Relaxed structures from a DFT study of a Si dangling bond (backed by two O and one Si) near the interface of SiO2 on Si(111)

They can include metastable forms and reference structures, such as a clean host or a free molecule. Learned potentials proposed many of the starting structures, and made any amorphous part.

A periodic cell (H5O85Si182, net moment 1 μB), relaxed in r2SCAN:
272
Lattice="11.5491 0 0 0 13.3358 0 -0.2515 0.7446 30.4363" pbc="T T T"
Si 7.606 0.202 0.637
Si 9.534 3.626 0.553
Si 11.432 0.285 0.68
Si 1.95 3.453 0.726
Si 0.024 6.899 0.721
Si 3.745 6.934 0.724
Si 1.847 10.277 0.705
Si 5.601 10.335 0.681
Si 9.582 10.263 0.659
Si 3.774 0.391 0.766
Si 5.666 3.6 0.803
Si 7.608 6.853 0.835
Si 7.585 9.168 1.335
Si 7.638 2.463 1.382
Si 11.452 2.51 1.427
Si 1.843 12.522 1.42
Si 1.889 5.718 1.477
Si 9.602 5.809 1.474
Si 11.486 9.138 1.473
Si 3.746 9.154 1.508
Si 5.667 12.525 1.494
Si 9.536 12.474 1.467
Si 5.65 5.818 1.567
Si 3.813 2.501 1.739
Si 7.612 9.16 3.741
Si 7.64 2.473 3.775
Si 11.467 2.496 3.807
Si 1.868 5.775 3.841
Si 9.581 5.805 3.83
Si 11.473 9.143 3.827
Si 1.843 12.5 3.798
Si 5.686 12.501 3.849
Si 9.543 12.482 3.822
Si 5.678 5.822 3.9
Si 3.769 9.153 3.854
Si 3.787 2.489 4.03
Si 1.819 1.365 4.65
Si 9.549 1.371 4.602
Si 7.635 4.699 4.59
Si 11.483 4.697 4.641
Si 1.845 8.017 4.604
Si 9.53 8.044 4.586
Si 5.707 8.06 4.621
Si 3.755 11.385 4.623
Si 7.615 11.365 4.594
Si 11.472 11.374 4.599
Si 5.737 1.368 4.667
Si 3.773 4.72 4.72
Si 1.83 1.361 7.01
Si 5.725 1.364 7.012
Si 9.55 1.371 6.966
Si 3.778 4.714 7.047
Si 7.637 4.708 6.954
Si 11.483 4.704 6.991
Si 1.852 8.029 6.96
Si 9.542 8.043 6.961
Si 5.71 8.055 6.98
Si 3.766 11.38 6.986
Si 7.627 11.364 6.959
Si 11.471 11.373 6.96
Si 1.835 10.251 7.748
Si 7.64 0.242 7.77
Si 11.453 0.247 7.784
Si 3.776 0.265 7.784
Si 1.845 3.59 7.788
Si 5.723 3.597 7.764
Si 9.549 3.595 7.751
Si 3.779 6.945 7.775
Si 7.623 6.929 7.766
Si 11.474 6.934 7.755
Si 5.698 10.274 7.767
Si 9.55 10.262 7.762
Si 1.852 3.594 10.137
Si 5.733 3.597 10.11
Si 9.554 3.601 10.101
Si -0.06 6.936 10.117
Si 3.783 6.935 10.123
Si 7.625 6.934 10.135
Si 1.832 10.245 10.105
Si 5.704 10.272 10.126
Si 9.556 10.267 10.132
Si 7.634 13.578 10.123
Si 11.452 13.582 10.145
Si 3.779 0.266 10.152
Si -0.089 2.483 10.893
Si 3.801 2.515 10.895
Si 7.648 2.465 10.891
Si 1.864 5.818 10.917
Si 5.694 5.808 10.915
Si 9.565 5.828 10.885
Si -0.087 9.143 10.947
Si 3.767 9.158 10.884
Si 7.631 9.166 10.917
Si 1.839 12.461 10.888
Si 5.708 12.485 10.938
Si 9.528 12.477 10.967
Si -0.079 2.486 13.238
Si 3.819 2.541 13.243
Si 7.666 2.462 13.24
Si 9.585 5.832 13.233
Si 3.764 9.156 13.226
Si 1.833 12.445 13.236
Si 1.881 5.817 13.282
Si 5.691 5.798 13.277
Si -0.097 9.133 13.327
Si 7.639 9.171 13.281
Si 5.71 12.486 13.306
Si 9.506 12.486 13.344
Si 1.888 1.371 13.855
Si 7.668 4.696 13.94
Si 5.719 1.403 14.029
Si -0.052 4.704 14.03
Si 5.696 8.046 13.958
Si 3.769 11.36 14.035
Si 9.574 1.387 14.127
Si 1.867 8.036 14.065
Si 9.51 8.014 14.129
Si -0.117 11.372 14.078
Si 3.773 4.728 14.193
Si 7.592 11.355 14.201
Si 1.931 1.349 16.14
Si 7.7 4.662 16.255
Si 5.692 8.045 16.276
Si 5.718 1.414 16.373
Si -0.014 4.712 16.379
Si 1.889 8.042 16.422
Si 3.743 11.347 16.383
Si 11.378 11.365 16.438
Si 9.607 1.411 16.523
Si 9.477 7.947 16.521
Si 3.778 4.735 16.644
Si 7.553 11.334 16.629
Si 3.801 13.587 17.044
Si 1.77 10.281 17.113
Si 0.069 13.625 17.082
Si 1.818 3.457 17.167
Si 5.809 3.643 17.166
Si 7.452 6.795 17.161
Si -0.036 6.929 17.165
Si 7.609 13.649 17.188
Si 9.621 3.684 17.251
Si 3.854 7.051 17.325
Si 5.559 10.158 17.291
Si 9.497 10.158 17.317
H 3.756 13.621 18.524
O 0.539 0.459 18.665
O 1.523 3.003 18.745
O 6.927 6.475 18.719
O 1.656 10.324 18.748
O 7.42 0.546 18.814
O 6.167 3.874 18.772
O 9.743 3.923 18.891
O 4.143 7.442 18.929
O 5.243 9.855 18.906
O 9.567 9.922 18.964
Si 0.183 6.84 19.514
Si 1.194 1.641 19.564
Si 6.577 5.177 19.657
Si 4.541 8.728 19.871
O 10.265 6.296 20.067
O 0.59 8.313 20.137
O 7.996 11.67 20.054
Si 9.536 4.836 20.226
Si 1.621 9.582 20.174
Si 8.032 13.277 20.165
O 2.537 1.098 20.279
Si 8.915 10.38 20.371
O 9.538 13.806 20.364
O 7.942 4.916 20.481
O 3.143 9.192 20.544
O 0.126 1.928 20.736
O 5.317 5.381 20.665
O 5.538 8.491 21.147
O 7.995 9.25 21.064
O 1.131 10.67 21.253
O 10.061 10.746 21.428
O 7.196 13.747 21.429
Si 10.638 0.914 21.453
O 4.774 1.394 21.543
O 10.162 4.18 21.542
Si 3.176 1.468 21.707
Si -0.116 11.312 22.034
O -0.143 12.924 21.956
O 2.728 2.964 22.149
Si 6.714 9.176 22.054
Si 5.193 5.524 22.272
Si 6.032 0.876 22.402
O 1.38 6.754 22.555
O 6.304 10.651 22.586
O 10.018 1.8 22.667
O 6.638 6.118 22.669
O 3.936 6.451 22.742
Si 10.448 3.361 22.891
H 0.564 7.11 22.912
O 2.659 13.775 22.856
O 5.125 4.116 23.066
O 0.44 3.435 23.277
O 5.559 13 23.333
O 6.623 2.022 23.36
Si 2.008 3.389 23.544
O 7.093 8.43 23.463
Si 2.553 6.334 23.598
O -0.015 10.859 23.568
Si 6.034 11.573 23.883
Si 7.016 6.91 24.01
Si 6.002 3.281 24.132
O 9.705 4.043 24.138
O 2.48 4.807 24.096
Si 2.277 0.704 24.418
O 8.416 6.35 24.632
O 2.367 2.293 24.675
O 0.751 13.61 24.674
O 7.225 4.074 24.794
O 4.818 11.035 24.797
O 7.335 11.747 24.846
O 2.293 10.87 24.94
H 9.861 13.076 24.86
O 5.783 6.62 25.046
O 2.358 7.171 24.98
Si 0.708 10.591 24.975
Si 8.64 4.785 25.066
O 5.036 2.839 25.349
O 0.557 9.03 25.307
O 3.306 13.235 25.368
Si 3.543 11.647 25.581
Si 11.104 13.071 25.626
Si 1.464 7.944 26.082
O 0.02 11.567 26.066
Si 7.542 11.979 26.439
O 9.077 4.675 26.619
Si 5.724 6.264 26.632
O 7.524 13.548 26.821
O 10.924 0.658 26.929
Si 5.085 3.244 26.915
O 8.943 11.298 26.885
O 5.794 4.7 27.022
O 0.347 7.125 26.952
O 7.032 7.028 27.151
O 2.474 8.598 27.17
O 3.757 11.421 27.172
O 4.352 6.79 27.27
O 6.366 11.259 27.253
O 3.622 3.311 27.57
O 5.907 2.119 27.72
O 8.473 2.426 27.801
O 10.925 3.171 27.801
O 10.633 9.372 27.79
Si 7.301 1.35 27.948
O 1.551 1.77 27.909
Si 9.409 3.726 27.89
Si -0.05 1.672 28.031
Si 3.757 8.082 28.014
O 4.903 9.215 28.026
Si 5.022 10.824 27.994
O 9.467 7.051 28.082
Si 10.909 7.782 28.066
Si 9.312 10.274 28.08
O 8.069 9.239 28.244
Si 7.968 7.627 28.286
Si 2.68 2.63 28.679
O 9.208 4.45 29.329
O 7.319 0.721 29.434
O 9.471 11.113 29.449
O 11.067 1.085 29.473
O 0.015 7.605 29.525
O 3.36 7.69 29.518
O 5.071 11.353 29.51
O 3.508 1.573 29.601
O 1.98 3.811 29.566
H 1.613 10.975 29.649
O 7.274 7.216 29.669
H 5.25 4.363 29.757

A periodic cell (H5O85Si182, charge +1), relaxed in HSE06:
272
Lattice="11.5491 0 0 0 13.3358 0 -0.2515 0.7446 30.4363" pbc="T T T"
Si 9.542 3.618 0.563
Si 7.609 0.207 0.658
Si 11.441 0.283 0.7
Si 1.961 3.454 0.742
Si 0.024 6.899 0.735
Si 3.749 6.932 0.733
Si 1.848 10.279 0.733
Si 5.598 10.329 0.697
Si 9.582 10.257 0.681
Si 3.779 0.393 0.787
Si 5.674 3.599 0.833
Si 7.613 6.854 0.857
Si 7.646 2.465 1.407
Si 11.461 2.509 1.441
Si 7.584 9.168 1.358
Si 1.849 12.523 1.444
Si 1.893 5.719 1.484
Si 9.606 5.803 1.486
Si 11.489 9.136 1.494
Si 3.745 9.151 1.525
Si 5.67 12.522 1.504
Si 9.54 12.473 1.476
Si 5.654 5.818 1.583
Si 3.819 2.501 1.76
Si 7.645 2.474 3.793
Si 11.471 2.496 3.818
Si 1.87 5.777 3.848
Si 9.583 5.803 3.841
Si 11.474 9.143 3.843
Si 7.613 9.161 3.757
Si 1.846 12.502 3.815
Si 9.546 12.482 3.83
Si 5.68 5.824 3.913
Si 3.771 9.153 3.869
Si 5.688 12.499 3.858
Si 3.789 2.489 4.049
Si 9.555 1.371 4.611
Si 7.637 4.7 4.599
Si 11.487 4.697 4.646
Si 1.846 8.017 4.612
Si 9.531 8.042 4.594
Si 5.708 8.06 4.633
Si 3.758 11.385 4.632
Si 7.618 11.366 4.602
Si 11.474 11.375 4.608
Si 1.821 1.366 4.662
Si 5.741 1.367 4.674
Si 3.774 4.723 4.727
Si 1.831 1.363 7.018
Si 5.727 1.365 7.017
Si 9.553 1.372 6.972
Si 7.638 4.71 6.958
Si 11.485 4.705 6.994
Si 1.853 8.031 6.965
Si 9.543 8.043 6.965
Si 5.711 8.057 6.988
Si 3.768 11.382 6.991
Si 7.628 11.366 6.964
Si 11.471 11.377 6.966
Si 3.778 4.717 7.053
Si 9.551 3.596 7.749
Si 1.836 10.254 7.746
Si 7.642 0.243 7.771
Si 11.454 0.249 7.789
Si 3.777 0.267 7.787
Si 1.846 3.592 7.79
Si 5.724 3.598 7.762
Si 3.78 6.947 7.775
Si 7.624 6.93 7.768
Si 11.474 6.936 7.755
Si 5.7 10.276 7.769
Si 9.551 10.264 7.762
Si 11.452 0.25 10.147
Si 1.852 3.597 10.135
Si 5.733 3.599 10.105
Si 9.553 3.602 10.096
Si -0.06 6.939 10.114
Si 3.783 6.938 10.12
Si 7.624 6.937 10.134
Si 1.832 10.25 10.1
Si 5.704 10.277 10.126
Si 9.556 10.272 10.128
Si 7.633 13.581 10.121
Si 3.779 0.268 10.153
Si -0.09 2.488 10.888
Si 3.801 2.518 10.889
Si 7.647 2.468 10.883
Si 1.864 5.821 10.908
Si 5.693 5.81 10.907
Si 9.565 5.828 10.874
Si -0.086 9.147 10.935
Si 3.766 9.162 10.875
Si 7.631 9.169 10.908
Si 1.838 12.464 10.885
Si 5.709 12.488 10.936
Si 9.527 12.481 10.962
Si -0.082 2.488 13.232
Si 3.82 2.545 13.234
Si 7.663 2.463 13.229
Si 9.58 5.829 13.219
Si 3.766 9.165 13.214
Si 1.83 12.45 13.23
Si 1.885 5.821 13.27
Si 5.688 5.8 13.265
Si -0.095 9.145 13.311
Si 7.631 9.181 13.269
Si 5.71 12.492 13.302
Si 9.502 12.493 13.336
Si 1.888 1.378 13.842
Si 7.662 4.697 13.926
Si 5.694 8.047 13.942
Si 5.717 1.408 14.023
Si -0.051 4.713 14.013
Si 1.867 8.042 14.04
Si 3.767 11.367 14.025
Si 9.57 1.394 14.119
Si 9.509 8.018 14.085
Si 11.427 11.38 14.069
Si 3.772 4.731 14.182
Si 7.592 11.361 14.197
Si 1.929 1.347 16.125
Si 7.685 4.661 16.238
Si 5.688 8.058 16.258
Si 5.714 1.419 16.365
Si -0.018 4.672 16.367
Si 1.923 8.076 16.399
Si 3.747 11.362 16.371
Si 11.366 11.376 16.429
Si 9.6 1.411 16.512
Si 9.428 7.97 16.474
Si 3.778 4.739 16.628
Si 7.547 11.341 16.624
Si -0.04 6.943 17.019
Si 3.799 13.597 17.04
Si 7.428 6.784 17.147
Si 1.768 10.31 17.092
Si 0.066 13.637 17.073
Si 1.833 3.447 17.166
Si 5.802 3.644 17.166
Si 9.601 3.684 17.233
Si 7.603 13.655 17.186
Si 3.866 7.051 17.318
Si 5.555 10.165 17.282
Si 9.489 10.163 17.315
H 3.746 13.628 18.518
O 0.544 0.472 18.649
O 1.53 3.009 18.744
O 6.931 6.476 18.712
O 1.631 10.319 18.729
O 7.417 0.546 18.808
O 6.157 3.888 18.769
O 9.754 3.966 18.869
O 4.14 7.448 18.92
O 5.237 9.857 18.892
O 9.568 9.837 18.963
Si 11.338 7.206 19.308
Si 1.202 1.641 19.558
Si 6.565 5.186 19.654
Si 4.551 8.731 19.861
O 8.05 11.671 19.999
O 10.271 6.311 20.073
O 0.609 8.301 20.114
Si 9.521 4.817 20.222
Si 1.644 9.622 20.163
Si 8.032 13.277 20.156
O 2.54 1.095 20.271
O 9.522 0.501 20.363
Si 8.918 10.367 20.362
O 7.943 4.932 20.469
O 3.141 9.189 20.524
O 0.128 1.919 20.724
O 5.324 5.388 20.676
O 5.537 8.509 21.141
O 7.985 9.259 21.06
O 1.123 10.671 21.243
Si 10.632 0.922 21.448
O 10.078 10.708 21.405
O 7.179 13.695 21.422
O 4.772 1.354 21.539
O 10.183 4.207 21.527
Si 3.178 1.448 21.706
O -0.179 12.915 21.946
Si -0.125 11.308 22.04
O 2.744 2.947 22.145
Si 6.712 9.177 22.066
Si 5.203 5.518 22.29
Si 6.03 0.85 22.403
O 1.399 6.731 22.541
O 6.307 10.643 22.61
O 10.022 1.826 22.65
O 6.645 6.115 22.677
O 3.946 6.441 22.756
O 2.643 13.762 22.847
Si 10.464 3.378 22.884
H 0.566 7.024 22.911
O 5.145 4.106 23.068
O 0.457 3.448 23.241
O 6.622 2.009 23.338
O 5.566 12.986 23.347
Si 2.019 3.377 23.536
O 7.11 8.417 23.454
Si 2.557 6.317 23.605
O -0.006 10.841 23.559
Si 6.032 11.564 23.91
Si 7.027 6.904 24.022
Si 6.019 3.265 24.133
O 9.728 4.071 24.12
O 2.492 4.789 24.09
Si 2.268 0.687 24.412
O 8.422 6.34 24.64
O 2.355 2.275 24.662
O 0.746 13.591 24.67
O 7.254 4.05 24.778
O 4.809 11.027 24.805
O 2.287 10.865 24.949
O 7.328 11.739 24.873
H 9.856 13.098 24.892
O 2.331 7.146 24.98
Si 0.707 10.578 24.978
Si 8.655 4.776 25.072
O 5.798 6.629 25.056
O 5.054 2.831 25.349
O 0.559 9.019 25.304
O 3.301 13.225 25.356
Si 3.536 11.641 25.591
Si 11.109 13.066 25.643
Si 1.45 7.927 26.089
O 0.005 11.552 26.054
Si 7.533 11.971 26.468
O 9.097 4.649 26.617
Si 5.726 6.265 26.641
O 7.517 13.536 26.849
Si 5.094 3.241 26.916
O 8.933 11.293 26.912
O 5.794 4.699 27.006
O 0.329 7.122 26.96
O 10.969 13.977 26.952
O 7.03 7.019 27.174
O 2.464 8.569 27.174
O 3.751 11.43 27.18
O 4.353 6.787 27.272
O 6.352 11.255 27.269
O 3.638 3.306 27.582
O 5.922 2.126 27.72
O 8.487 2.412 27.797
O 10.935 3.155 27.809
O 10.623 9.365 27.799
O 1.57 1.78 27.933
Si 9.422 3.707 27.898
Si 7.307 1.351 27.963
Si 3.751 8.072 28.019
O 4.88 9.216 28.015
Si 5.008 10.821 28.007
Si -0.025 1.665 28.053
O 9.461 7.045 28.096
Si 10.898 7.779 28.08
Si 9.305 10.264 28.099
Si 7.966 7.623 28.304
O 8.064 9.231 28.252
Si 2.698 2.638 28.701
O 9.218 4.422 29.34
O 7.32 0.747 29.456
O 11.094 1.083 29.494
O 0.001 7.608 29.539
O 3.373 7.688 29.528
O 9.467 11.088 29.473
O 5.062 11.33 29.526
O 3.517 1.581 29.627
O 2.005 3.82 29.586
O 7.282 7.224 29.692
H 1.611 10.985 29.679
H 5.262 4.356 29.789

A periodic cell (H5O85Si182, charge +1), relaxed in HSE06:
272
Lattice="11.5491 0 0 0 13.3358 0 -0.2515 0.7446 30.4363" pbc="T T T"
Si 9.549 3.621 0.546
Si 7.615 0.208 0.649
Si 11.443 0.284 0.693
Si 1.985 3.454 0.704
Si 0.031 6.894 0.736
Si 3.755 6.942 0.738
Si 9.581 10.249 0.688
Si 1.852 10.281 0.737
Si 5.605 10.319 0.715
Si 3.789 0.395 0.768
Si 5.684 3.603 0.825
Si 7.621 6.855 0.864
Si 7.655 2.467 1.399
Si 11.477 2.515 1.417
Si 7.588 9.165 1.38
Si 1.855 12.53 1.434
Si 1.903 5.715 1.477
Si 9.613 5.8 1.488
Si 11.493 9.134 1.495
Si 3.745 9.155 1.542
Si 5.676 12.522 1.496
Si 9.544 12.471 1.471
Si 5.658 5.821 1.584
Si 3.828 2.501 1.746
Si 7.646 2.481 3.788
Si 11.476 2.506 3.803
Si 1.872 5.78 3.844
Si 9.584 5.808 3.844
Si 11.473 9.149 3.846
Si 7.612 9.165 3.773
Si 1.845 12.512 3.809
Si 9.544 12.488 3.826
Si 5.678 5.829 3.916
Si 3.767 9.161 3.882
Si 5.687 12.508 3.853
Si 3.788 2.495 4.039
Si 9.558 1.379 4.602
Si 7.636 4.706 4.601
Si 11.489 4.702 4.646
Si 1.843 8.021 4.615
Si 9.531 8.048 4.602
Si 5.704 8.065 4.641
Si 3.755 11.398 4.631
Si 7.615 11.376 4.604
Si 11.473 11.385 4.607
Si 1.821 1.375 4.662
Si 5.74 1.375 4.672
Si 3.772 4.726 4.73
Si 1.826 1.376 7.023
Si 5.72 1.376 7.019
Si 9.55 1.382 6.967
Si 7.632 4.719 6.962
Si 11.48 4.715 6.996
Si 1.845 8.041 6.968
Si 5.702 8.067 6.995
Si 9.538 8.055 6.975
Si 3.758 11.399 6.989
Si 7.62 11.38 6.967
Si 11.464 11.393 6.969
Si 3.771 4.725 7.058
Si 9.545 3.604 7.749
Si 1.829 10.268 7.745
Si 3.771 0.28 7.797
Si 7.637 0.257 7.773
Si 11.448 0.266 7.8
Si 1.838 3.603 7.803
Si 5.717 3.609 7.771
Si 7.617 6.94 7.773
Si 11.468 6.945 7.76
Si 3.771 6.957 7.781
Si 5.686 10.292 7.765
Si 9.544 10.28 7.767
Si 7.625 0.263 10.126
Si 5.721 3.614 10.116
Si 9.542 3.612 10.097
Si 7.612 6.95 10.138
Si -0.07 6.952 10.119
Si 3.768 6.954 10.126
Si 1.819 10.27 10.098
Si 5.68 10.297 10.12
Si 9.541 10.295 10.136
Si 3.77 0.285 10.169
Si 11.44 0.275 10.164
Si 1.838 3.613 10.153
Si 3.789 2.535 10.905
Si 7.637 2.483 10.894
Si 11.443 2.513 10.92
Si 1.852 5.839 10.926
Si 5.678 5.827 10.914
Si 9.555 5.836 10.871
Si 3.747 9.179 10.881
Si 7.605 9.191 10.889
Si 11.451 9.165 10.931
Si 1.823 12.481 10.897
Si 5.704 12.504 10.948
Si 9.516 12.504 10.983
Si 7.649 2.482 13.244
Si 9.571 5.836 13.212
Si 3.735 9.185 13.222
Si 7.589 9.204 13.241
Si 1.812 12.472 13.245
Si -0.104 2.53 13.274
Si 3.803 2.565 13.253
Si 1.871 5.848 13.29
Si 5.667 5.821 13.273
Si 11.437 9.161 13.304
Si 5.706 12.51 13.321
Si 9.487 12.525 13.366
Si 1.865 1.401 13.855
Si 7.644 4.72 13.923
Si 5.662 8.071 13.949
Si 5.705 1.428 14.041
Si 9.467 8.042 14.007
Si 3.757 11.39 14.024
Si -0.059 4.761 14.072
Si 1.841 8.066 14.071
Si 11.404 11.388 14.08
Si 9.55 1.429 14.173
Si 3.756 4.752 14.204
Si 7.591 11.36 14.216
Si 1.889 1.381 16.136
Si 7.661 4.686 16.233
Si 5.622 8.081 16.268
Si 5.702 1.435 16.385
Si -0.022 4.788 16.442
Si 9.377 7.932 16.357
Si 1.85 8.111 16.435
Si 3.747 11.409 16.363
Si 11.368 11.389 16.451
Si 9.567 1.478 16.586
Si 3.759 4.759 16.654
Si 7.548 11.32 16.667
Si 3.771 13.637 17.046
Si 7.369 6.807 17.123
Si -0.139 7.074 17.138
Si 1.788 10.354 17.105
Si 0.025 13.662 17.091
Si 1.804 3.482 17.193
Si 5.796 3.666 17.183
Si 7.583 13.644 17.207
Si 9.596 3.798 17.274
Si 3.801 7.08 17.345
Si 9.51 10.072 17.254
Si 5.523 10.184 17.302
H 3.726 13.65 18.525
O 0.523 0.464 18.661
O 6.92 6.502 18.702
O 1.673 10.436 18.738
O 1.543 2.993 18.76
O 6.176 3.91 18.781
O 7.337 13.749 18.837
O 9.759 4.236 18.871
O 4.103 7.488 18.939
O 5.188 9.897 18.912
O 9.715 9.384 19.074
Si 10.841 7.851 19.287
Si 1.193 1.629 19.567
Si 6.563 5.219 19.662
O 8.338 11.564 19.829
Si 4.49 8.773 19.882
O 9.996 6.69 20.05
Si 8.057 13.153 20.132
Si 9.504 5.105 20.218
O 0.467 8.553 20.154
Si 1.608 9.753 20.185
O 2.511 1.05 20.286
O 9.45 0.577 20.352
Si 9.02 10.228 20.41
O 7.922 4.998 20.51
O 3.084 9.234 20.549
O 0.106 1.93 20.713
O 5.311 5.422 20.67
O 7.966 9.261 21.114
O 5.498 8.556 21.152
O 1.179 10.897 21.231
Si 10.551 1.012 21.445
O 10.17 10.608 21.431
O 7.151 13.372 21.423
O 4.789 1.215 21.478
O 10.275 4.491 21.481
Si 3.203 1.385 21.699
O 11.188 12.974 22.018
O 2.828 2.898 22.14
Si 6.663 9.201 22.096
Si -0.108 11.382 22.071
Si 5.209 5.529 22.285
Si 6.057 0.754 22.356
O 9.94 2.031 22.549
O 1.421 6.727 22.51
O 6.279 10.678 22.618
O 6.636 6.157 22.681
Si 10.501 3.553 22.786
O 3.955 6.446 22.765
H 0.553 6.962 22.834
O 2.654 13.726 22.859
O 5.19 4.106 23.041
O 0.5 3.453 23.12
O 6.678 1.998 23.16
O 5.58 13.02 23.44
Si 2.047 3.364 23.49
O 7.053 8.454 23.49
Si 2.555 6.309 23.589
O 0.04 10.876 23.571
Si 6.032 11.571 23.947
Si 6.095 3.218 24.041
Si 6.991 6.93 24.039
O 9.837 4.247 24.068
O 2.511 4.773 24.059
Si 2.268 0.681 24.417
O 2.339 2.274 24.642
O 7.348 3.987 24.679
O 8.381 6.371 24.666
O 0.745 13.586 24.671
O 4.814 11.03 24.843
O 7.347 11.706 24.887
H 9.859 13.09 24.892
Si 8.688 4.804 25.034
O 2.316 7.123 24.972
Si 0.722 10.581 25
O 2.302 10.859 24.988
O 5.765 6.643 25.068
O 5.151 2.743 25.268
O 0.562 9.02 25.307
O 3.291 13.231 25.383
Si 3.541 11.651 25.625
Si 11.11 13.063 25.647
Si 1.449 7.914 26.081
O 0.011 11.553 26.071
Si 7.555 11.958 26.478
O 9.11 4.637 26.583
Si 5.714 6.231 26.64
Si 5.113 3.179 26.833
O 7.56 13.527 26.841
O 5.786 4.65 26.918
O 8.953 11.277 26.916
O 10.961 13.985 26.947
O 0.33 7.112 26.956
O 7.028 6.949 27.195
O 2.476 8.546 27.161
O 3.763 11.441 27.212
O 4.357 6.743 27.314
O 6.368 11.266 27.292
O 3.65 3.236 27.494
O 5.933 2.092 27.683
O 8.492 2.417 27.788
O 10.943 3.16 27.808
O 10.629 9.348 27.809
Si 7.326 1.342 27.949
O 1.569 1.768 27.934
Si 9.427 3.713 27.879
Si 3.761 8.06 28.015
O 4.897 9.2 27.971
Si 5.024 10.806 28.014
Si -0.027 1.667 28.051
O 9.465 7.026 28.094
Si 10.902 7.761 28.081
Si 9.304 10.238 28.099
O 8.059 9.204 28.209
Si 7.967 7.596 28.298
Si 2.724 2.626 28.663
O 9.216 4.43 29.322
O 7.329 0.749 29.447
O 11.086 1.081 29.488
O 2.058 3.83 29.547
O 0.005 7.589 29.54
O 3.381 7.723 29.534
O 9.445 11.054 29.478
O 5.073 11.283 29.541
O 3.539 1.58 29.605
O 7.291 7.231 29.699
H 1.621 10.978 29.683
H 5.274 4.367 29.78
